Relaxed structures: Pm-3m MgAg(111) on P6/mmm TaB2(0001)

4 cells of MgAg(111) on 9 of TaB2(0001), with [1-10] along [11-20]; the film is strained by −0.5% and −0.5% in the plane and +0.4% along its normal. The learned potential PET-MAD placed the film on the substrate, for up to three pairs of terminations. DFT then relaxed up to 6 Å on each side of the interface, with the rest of the substrate held and the rest of the film rigid, and the same atoms of each slab alone.

The interface (28 Ag, 72 B, 28 Mg and 36 Ta atoms), relaxed in r2SCAN+rVV10:
164
Lattice="9.2459 0 0 -4.623 8.0072 0 0 0 40.32" pbc="T T F"
B 1.542 0.887 7.362
B 4.624 0.887 7.362
B 7.706 0.887 7.362
B 0.002 1.777 7.362
B 3.084 1.777 7.362
B 6.166 1.777 7.362
B 0.001 3.556 7.362
B 3.083 3.556 7.362
B 6.165 3.556 7.362
B -1.539 4.447 7.362
B 1.543 4.447 7.362
B 4.625 4.447 7.362
B -1.54 6.225 7.362
B 1.542 6.225 7.362
B 4.624 6.225 7.362
B -3.08 7.116 7.362
B 0.002 7.116 7.362
B 3.084 7.116 7.362
Ta 1.541 2.667 8.991
Ta 4.623 2.667 8.991
Ta 7.705 2.667 8.991
Ta 0 5.336 8.991
Ta 3.082 5.336 8.991
Ta 6.164 5.336 8.991
Ta -1.541 8.005 8.991
Ta 1.541 8.005 8.991
Ta 4.623 8.005 8.991
B 1.54 0.89 10.627
B 4.622 0.89 10.627
B 7.704 0.89 10.627
B 0 1.779 10.627
B 3.082 1.779 10.627
B 6.164 1.779 10.627
B -0.001 3.559 10.627
B 3.081 3.559 10.627
B 6.163 3.559 10.627
B -1.541 4.448 10.627
B 1.541 4.448 10.627
B 4.623 4.448 10.627
B -1.542 6.228 10.627
B 1.54 6.228 10.627
B 4.622 6.228 10.627
B -3.082 7.117 10.627
B 0 7.117 10.627
B 3.082 7.117 10.627
Ta 0 0 12.268
Ta 3.082 0 12.268
Ta 6.164 0 12.268
Ta -1.541 2.669 12.268
Ta 1.541 2.669 12.268
Ta 4.623 2.669 12.268
Ta -3.082 5.338 12.268
Ta 0 5.338 12.268
Ta 3.082 5.338 12.268
B 1.541 0.89 13.924
B 4.623 0.89 13.924
B 7.705 0.89 13.924
B 0 1.779 13.924
B 3.082 1.779 13.924
B 6.164 1.779 13.924
B 0 3.559 13.924
B 3.082 3.559 13.924
B 6.164 3.559 13.924
B -1.541 4.448 13.924
B 1.541 4.448 13.924
B 4.623 4.448 13.924
B -1.541 6.228 13.924
B 1.541 6.228 13.924
B 4.623 6.228 13.924
B -3.082 7.117 13.924
B 0 7.117 13.924
B 3.082 7.117 13.924
Ta 0.001 0.006 15.57
Ta 3.089 0.003 15.583
Ta 6.164 0 15.585
Ta 1.544 2.668 15.582
Ta 4.624 2.662 15.583
Ta 7.7 2.669 15.583
Ta -0.002 5.343 15.583
Ta 3.078 5.334 15.57
Ta 6.162 5.34 15.567
B 1.554 0.889 17.234
B 7.698 0.884 17.246
B -0.001 1.779 17.22
B 3.09 3.548 17.233
B -0.002 3.56 17.219
B 6.158 3.562 17.235
B 1.541 4.45 17.22
B 4.623 4.444 17.211
B -1.558 4.458 17.229
B -1.546 6.232 17.235
B 1.542 6.237 17.246
B 4.621 6.229 17.191
B -3.078 7.119 17.211
B 3.076 7.121 17.228
B 4.636 0.882 17.268
B 3.09 1.775 17.256
B 6.162 1.771 17.263
B 0.006 7.123 17.263
Ta -1.53 2.683 18.728
Ta 1.518 2.682 18.735
Ta -0.007 5.322 18.728
Ta 3.105 5.331 18.721
Ta -4.605 7.991 18.72
Ta 4.637 2.68 18.789
Ta 6.113 5.367 18.759
Ta -1.543 7.99 18.79
Ta 1.563 7.995 18.849
Ag -1.792 4.595 20.94
Ag 4.422 1.007 21.002
Ag -0.144 1.54 20.954
Ag 1.676 4.694 20.955
Ag 4.522 4.105 21.265
Mg 3.726 6.746 21.273
Ag -2.834 7.378 21.266
Mg 6.605 2.196 21.652
Mg -0.139 6.529 21.65
Mg 2.299 2.232 21.803
Ag -0.136 3.638 22.898
Ag 1.946 7.774 22.969
Mg -2.646 5.087 23.503
Mg -0.085 0.878 23.597
Mg 2.28 4.974 23.597
Mg 4.308 1.073 23.712
Ag 6.83 2.348 24.564
Ag -0.158 6.258 24.564
Ag 4.391 6.363 24.589
Ag 2.024 2.391 24.665
Mg 4.458 3.669 25.48
Mg -2.488 7.652 25.479
Mg -0.215 3.684 25.624
Mg 2.114 7.677 25.627
Ag -0.185 0.997 26.484
Ag 4.438 0.997 26.484
Ag -2.496 5.001 26.484
Ag 2.127 5.001 26.484
Mg 2.127 2.332 27.437
Mg 6.75 2.332 27.437
Mg -0.185 6.335 27.437
Mg 4.438 6.335 27.437
Ag -0.187 3.667 28.377
Ag 4.436 3.667 28.377
Ag -2.498 7.67 28.377
Ag 2.125 7.67 28.377
Mg -0.184 0.998 29.294
Mg 4.439 0.998 29.294
Mg -2.495 5.001 29.294
Mg 2.128 5.001 29.294
Ag 2.126 2.333 30.25
Ag 6.749 2.333 30.25
Ag -0.186 6.336 30.25
Ag 4.437 6.336 30.25
Mg -0.184 3.667 31.245
Mg 4.439 3.667 31.245
Mg -2.496 7.67 31.245
Mg 2.127 7.67 31.245
Ag -0.181 0.998 32.079
Ag 4.442 0.998 32.079
Ag -2.492 5.001 32.079
Ag 2.131 5.001 32.079
Mg 2.128 2.334 33.054
Mg 6.751 2.334 33.054
Mg -0.183 6.338 33.054
Mg 4.44 6.338 33.054

The strained slab of Pm-3m MgAg(111) alone (28 Ag and 28 Mg atoms), relaxed in r2SCAN+rVV10:
56
Lattice="9.2459 0 0 -4.623 8.0072 0 0 0 25.6" pbc="T T F"
Ag -0.214 1.018 6.797
Ag 4.411 1.018 6.797
Ag -2.525 5.02 6.797
Ag 2.097 5.022 6.797
Mg 2.095 2.354 7.454
Mg 6.718 2.354 7.458
Mg -0.219 6.359 7.455
Mg 4.406 6.357 7.454
Ag -0.235 3.7 8.248
Ag 4.386 3.7 8.248
Ag -2.549 7.703 8.25
Ag 2.075 7.702 8.248
Mg -0.212 1.015 9.449
Mg 4.411 1.015 9.449
Mg -2.523 5.017 9.449
Mg 2.1 5.018 9.449
Ag 2.111 2.342 10.332
Ag 6.734 2.341 10.335
Ag -0.2 6.345 10.332
Ag 4.423 6.345 10.332
Mg -0.208 3.681 11.207
Mg 4.414 3.68 11.207
Mg -2.52 7.684 11.207
Mg 2.103 7.683 11.207
Ag -0.213 1.012 12.219
Ag 4.41 1.012 12.219
Ag -2.524 5.016 12.219
Ag 2.099 5.016 12.219
Mg 2.099 2.347 13.172
Mg 6.722 2.347 13.172
Mg -0.213 6.351 13.172
Mg 4.41 6.351 13.172
Ag -0.215 3.682 14.111
Ag 4.408 3.682 14.111
Ag -2.526 7.685 14.111
Ag 2.097 7.685 14.111
Mg -0.211 1.012 15.029
Mg 4.412 1.012 15.029
Mg -2.523 5.016 15.029
Mg 2.1 5.016 15.029
Ag 2.098 2.348 15.985
Ag 6.721 2.348 15.985
Ag -0.213 6.351 15.985
Ag 4.41 6.351 15.985
Mg -0.212 3.682 16.98
Mg 4.411 3.682 16.98
Mg -2.523 7.685 16.98
Mg 2.1 7.685 16.98
Ag -0.208 1.013 17.814
Ag 4.415 1.013 17.814
Ag -2.52 5.016 17.814
Ag 2.103 5.016 17.814
Mg 2.101 2.349 18.789
Mg 6.724 2.349 18.789
Mg -0.211 6.353 18.789
Mg 4.412 6.353 18.789

The interface (28 Ag, 72 B, 28 Mg and 36 Ta atoms), relaxed in r2SCAN+rVV10:
164
Lattice="9.2459 0 0 -4.623 8.0072 0 0 0 40.32" pbc="T T F"
B 1.542 0.887 7.459
B 4.624 0.887 7.459
B 7.706 0.887 7.459
B 0.002 1.777 7.459
B 3.084 1.777 7.459
B 6.166 1.777 7.459
B 0.001 3.556 7.459
B 3.083 3.556 7.459
B 6.165 3.556 7.459
B -1.539 4.447 7.459
B 1.543 4.447 7.459
B 4.625 4.447 7.459
B -1.54 6.225 7.459
B 1.542 6.225 7.459
B 4.624 6.225 7.459
B -3.08 7.116 7.459
B 0.002 7.116 7.459
B 3.084 7.116 7.459
Ta 1.541 2.667 9.087
Ta 4.623 2.667 9.087
Ta 7.705 2.667 9.087
Ta 0 5.336 9.087
Ta 3.082 5.336 9.087
Ta 6.164 5.336 9.087
Ta -1.541 8.005 9.087
Ta 1.541 8.005 9.087
Ta 4.623 8.005 9.087
B 1.54 0.89 10.723
B 4.622 0.89 10.723
B 7.704 0.89 10.723
B 0 1.779 10.723
B 3.082 1.779 10.723
B 6.164 1.779 10.723
B -0.001 3.559 10.723
B 3.081 3.559 10.723
B 6.163 3.559 10.723
B -1.541 4.448 10.723
B 1.541 4.448 10.723
B 4.623 4.448 10.723
B -1.542 6.228 10.723
B 1.54 6.228 10.723
B 4.622 6.228 10.723
B -3.082 7.117 10.723
B 0 7.117 10.723
B 3.082 7.117 10.723
Ta 0 0 12.365
Ta 3.082 0 12.365
Ta 6.164 0 12.365
Ta -1.541 2.669 12.365
Ta 1.541 2.669 12.365
Ta 4.623 2.669 12.365
Ta -3.082 5.338 12.365
Ta 0 5.338 12.365
Ta 3.082 5.338 12.365
B 1.541 0.89 14.02
B 4.623 0.89 14.02
B 7.705 0.89 14.02
B 0 1.779 14.02
B 3.082 1.779 14.02
B 6.164 1.779 14.02
B 0 3.559 14.02
B 3.082 3.559 14.02
B 6.164 3.559 14.02
B -1.541 4.448 14.02
B 1.541 4.448 14.02
B 4.623 4.448 14.02
B -1.541 6.228 14.02
B 1.541 6.228 14.02
B 4.623 6.228 14.02
B -3.082 7.117 14.02
B 0 7.117 14.02
B 3.082 7.117 14.02
Ta 0.007 0.003 15.673
Ta 3.081 0.001 15.687
Ta 6.157 0.004 15.666
Ta -1.54 2.669 15.663
Ta 1.542 2.662 15.673
Ta 4.621 2.665 15.677
Ta -3.079 5.342 15.677
Ta -0.007 5.342 15.666
Ta 3.081 5.339 15.666
B 7.712 0.902 17.326
B 0.004 1.777 17.342
B 6.171 1.787 17.333
B -0.007 3.546 17.326
B 6.183 3.548 17.339
B 3.086 3.56 17.318
B -1.544 4.438 17.333
B 1.534 4.448 17.296
B 4.616 4.452 17.313
B 1.531 6.234 17.291
B 4.624 6.224 17.318
B -0.017 7.128 17.349
B 3.079 7.124 17.296
B 1.552 0.884 17.366
B 4.618 0.886 17.354
B 3.081 1.767 17.356
B -1.54 6.234 17.354
B -3.072 7.124 17.356
Ta 1.558 2.704 18.845
Ta 4.621 2.685 18.825
Ta 0.022 5.321 18.817
Ta 6.149 5.332 18.825
Ta 3.031 5.367 18.822
Ta 1.567 7.996 18.817
Ta 4.601 7.975 18.845
Ta -1.508 2.65 18.946
Ta -1.535 8.004 19.015
Mg 0.872 1.275 21.139
Mg 4.424 4.562 21.127
Mg 5.833 1.558 21.161
Mg -1.513 4.846 21.16
Ag 0.645 6.744 21.181
Ag 3.257 2.197 21.36
Ag -3.356 6.755 21.364
Mg 1.383 4.207 21.743
Mg 3.211 7.375 21.736
Ag -1.102 2.416 22.244
Mg -1.176 7.8 22.75
Mg 5.945 3.693 23.232
Ag 3.518 5.095 23.715
Ag 5.991 0.917 23.775
Ag 1.137 1.131 23.776
Ag -0.874 5.038 23.773
Mg 3.545 2.399 24.513
Mg -3.38 6.418 24.516
Mg 1.273 6.389 24.535
Mg -1.104 2.424 24.867
Ag 1.263 3.753 25.501
Ag 3.551 7.716 25.501
Ag -1.074 7.745 25.568
Ag 5.787 3.782 25.829
Mg 1.225 1.079 26.557
Mg 5.848 1.079 26.557
Mg -1.086 5.082 26.557
Mg 3.537 5.082 26.557
Ag -1.086 2.413 27.51
Ag 3.537 2.413 27.51
Ag -3.398 6.417 27.51
Ag 1.225 6.417 27.51
Mg 1.226 3.748 28.49
Mg 5.849 3.748 28.49
Mg -1.085 7.751 28.49
Mg 3.538 7.751 28.49
Ag 1.226 1.079 29.378
Ag 5.848 1.079 29.378
Ag -1.086 5.083 29.378
Ag 3.537 5.083 29.378
Mg -1.085 2.414 30.271
Mg 3.538 2.414 30.271
Mg -3.396 6.418 30.271
Mg 1.227 6.418 30.271
Ag 1.227 3.751 31.443
Ag 5.85 3.751 31.443
Ag -1.085 7.755 31.443
Ag 3.538 7.755 31.443
Mg 1.229 1.082 32.23
Mg 5.852 1.082 32.23
Mg -1.083 5.085 32.23
Mg 3.54 5.085 32.23
Ag -1.082 2.416 32.912
Ag 3.541 2.416 32.912
Ag -3.393 6.42 32.912
Ag 1.23 6.42 32.912

The strained slab of Pm-3m MgAg(111) alone (28 Ag and 28 Mg atoms), relaxed in r2SCAN+rVV10:
56
Lattice="9.2459 0 0 -4.623 8.0072 0 0 0 25.6" pbc="T T F"
Mg 1.232 1.074 6.818
Mg 5.856 1.074 6.818
Mg -1.079 5.077 6.818
Mg 3.544 5.077 6.818
Ag -1.098 2.42 7.746
Ag 3.525 2.419 7.746
Ag -3.41 6.423 7.746
Ag 1.213 6.423 7.746
Mg 1.216 3.752 8.558
Mg 5.839 3.752 8.558
Mg -1.096 7.756 8.557
Mg 3.527 7.756 8.557
Ag 1.225 1.077 9.631
Ag 5.848 1.077 9.631
Ag -1.086 5.081 9.631
Ag 3.536 5.081 9.631
Mg -1.095 2.416 10.537
Mg 3.528 2.416 10.536
Mg -3.406 6.419 10.537
Mg 1.217 6.419 10.537
Ag 1.209 3.754 11.438
Ag 5.831 3.754 11.439
Ag -1.103 7.758 11.438
Ag 3.52 7.758 11.438
Mg 1.227 1.074 12.44
Mg 5.85 1.074 12.44
Mg -1.085 5.078 12.44
Mg 3.538 5.078 12.44
Ag -1.084 2.409 13.393
Ag 3.538 2.409 13.393
Ag -3.396 6.412 13.393
Ag 1.227 6.412 13.393
Mg 1.228 3.743 14.373
Mg 5.851 3.743 14.373
Mg -1.083 7.747 14.373
Mg 3.54 7.747 14.373
Ag 1.227 1.075 15.261
Ag 5.85 1.075 15.261
Ag -1.084 5.079 15.261
Ag 3.539 5.079 15.261
Mg -1.083 2.41 16.154
Mg 3.54 2.41 16.154
Mg -3.394 6.413 16.154
Mg 1.229 6.413 16.154
Ag 1.228 3.746 17.326
Ag 5.851 3.746 17.326
Ag -1.083 7.75 17.326
Ag 3.54 7.75 17.326
Mg 1.23 1.077 18.113
Mg 5.853 1.077 18.113
Mg -1.081 5.081 18.113
Mg 3.542 5.081 18.113
Ag -1.08 2.411 18.795
Ag 3.543 2.411 18.795
Ag -3.392 6.415 18.795
Ag 1.231 6.415 18.795

The interface (28 Ag, 72 B, 28 Mg and 36 Ta atoms), relaxed in r2SCAN+rVV10:
164
Lattice="9.2459 0 0 -4.623 8.0072 0 0 0 38.4" pbc="T T F"
Ta 3.08 -0.001 6.594
Ta 6.162 -0.001 6.594
Ta 9.244 -0.001 6.594
Ta 1.539 2.668 6.594
Ta 4.621 2.668 6.594
Ta 7.703 2.668 6.594
Ta -0.002 5.337 6.594
Ta 3.08 5.337 6.594
Ta 6.162 5.337 6.594
B 1.539 0.89 8.146
B 4.621 0.89 8.146
B 7.703 0.89 8.146
B -0.002 1.778 8.146
B 3.08 1.778 8.146
B 6.162 1.778 8.146
B -0.001 3.559 8.146
B 3.08 3.559 8.146
B 6.162 3.559 8.146
B -1.543 4.447 8.146
B 1.539 4.447 8.146
B 4.621 4.447 8.146
B -1.542 6.228 8.146
B 1.54 6.228 8.146
B 4.621 6.228 8.146
B -3.084 7.116 8.146
B -0.002 7.116 8.146
B 3.08 7.116 8.146
Ta -1.541 2.668 9.812
Ta 1.541 2.668 9.812
Ta 4.623 2.668 9.812
Ta -3.082 5.337 9.812
Ta 0 5.337 9.812
Ta 3.082 5.337 9.812
Ta -4.623 8.006 9.812
Ta -1.541 8.006 9.812
Ta 1.541 8.006 9.812
B 1.541 0.89 11.468
B 4.623 0.89 11.468
B 7.705 0.89 11.468
B 0 1.779 11.468
B 3.082 1.779 11.468
B 6.164 1.779 11.468
B 0 3.559 11.468
B 3.082 3.559 11.468
B 6.164 3.559 11.468
B -1.541 4.448 11.468
B 1.541 4.448 11.468
B 4.623 4.448 11.468
B -1.541 6.228 11.468
B 1.541 6.228 11.468
B 4.623 6.228 11.468
B -3.082 7.117 11.468
B 0 7.117 11.468
B 3.082 7.117 11.468
Ta 0 0 13.123
Ta 3.082 0 13.123
Ta 6.164 0 13.123
Ta -1.541 2.669 13.123
Ta 1.541 2.669 13.123
Ta 4.623 2.669 13.123
Ta -3.082 5.338 13.123
Ta 0 5.338 13.123
Ta 3.082 5.338 13.123
B 1.542 0.889 14.773
B 4.622 0.89 14.775
B 7.703 0.891 14.774
B 0 1.779 14.773
B 3.084 1.778 14.78
B 6.162 1.779 14.781
B -0.001 3.559 14.778
B 3.083 3.558 14.774
B 6.163 3.559 14.774
B -1.542 4.449 14.776
B 1.541 4.449 14.773
B 4.624 4.448 14.769
B -1.542 6.229 14.774
B 1.539 6.229 14.774
B 4.624 6.227 14.761
B -3.081 7.117 14.769
B -0.001 7.119 14.78
B 3.082 7.118 14.768
Ta 1.544 2.667 16.4
Ta 4.623 2.678 16.414
Ta 7.703 2.668 16.404
Ta 0 5.34 16.403
Ta 3.086 5.341 16.378
Ta 6.156 5.343 16.38
Ta -1.548 8.003 16.413
Ta 1.548 8.004 16.411
Ta 4.622 8.002 16.378
B 4.624 0.889 17.96
B -0.002 1.801 18.026
B -1.525 4.44 18.032
B 1.521 4.44 18.025
B 1.547 0.901 18.077
B 7.703 0.899 18.077
B 3.081 1.78 18.122
B 6.159 1.779 18.123
B 3.075 3.548 18.078
B 6.173 3.548 18.082
B 0.003 3.558 18.053
B 4.619 4.443 18.084
B -1.527 6.226 18.08
B 1.532 6.225 18.075
B 4.623 6.228 18.09
B -3.079 7.123 18.083
B -0.002 7.122 18.119
B 3.074 7.122 18.082
Mg 0.005 0.356 19.864
Mg -2.792 5.173 19.855
Mg 2.772 5.156 19.863
Mg 4.626 0.871 20.159
Ag 2.332 2.212 20.801
Ag 6.913 2.232 20.811
Ag -0.018 6.227 20.839
Ag 4.613 6.23 21.461
Mg 0.019 3.536 21.711
Mg 4.627 3.49 21.937
Mg -2.256 7.588 21.94
Mg 2.263 7.588 21.936
Ag 0.003 0.893 22.688
Ag -2.288 4.875 22.655
Ag 2.302 4.88 22.68
Ag 4.629 0.879 22.898
Mg 2.272 2.242 23.722
Mg 6.977 2.249 23.723
Mg -0.004 6.168 23.734
Mg 4.633 6.213 23.998
Ag 0.012 3.542 24.661
Ag 4.627 3.503 24.727
Ag -2.27 7.577 24.729
Ag 2.287 7.571 24.716
Mg 0.024 0.868 25.668
Mg 4.647 0.868 25.668
Mg -2.288 4.872 25.668
Mg 2.336 4.872 25.668
Ag 2.336 2.203 26.62
Ag 6.958 2.203 26.62
Ag 0.024 6.207 26.62
Ag 4.647 6.207 26.62
Mg 0.025 3.538 27.6
Mg 4.648 3.538 27.6
Mg -2.286 7.541 27.6
Mg 2.337 7.541 27.6
Ag 0.024 0.869 28.488
Ag 4.647 0.869 28.488
Ag -2.287 4.873 28.488
Ag 2.336 4.873 28.488
Mg 2.337 2.204 29.382
Mg 6.96 2.204 29.382
Mg 0.026 6.208 29.382
Mg 4.649 6.208 29.382
Ag 0.025 3.541 30.553
Ag 4.648 3.541 30.553
Ag -2.286 7.545 30.553
Ag 2.337 7.545 30.553
Mg 0.028 0.871 31.341
Mg 4.651 0.871 31.341
Mg -2.284 4.875 31.341
Mg 2.339 4.875 31.341
Ag 2.34 2.206 32.022
Ag 6.963 2.206 32.022
Ag 0.029 6.209 32.022
Ag 4.652 6.209 32.022
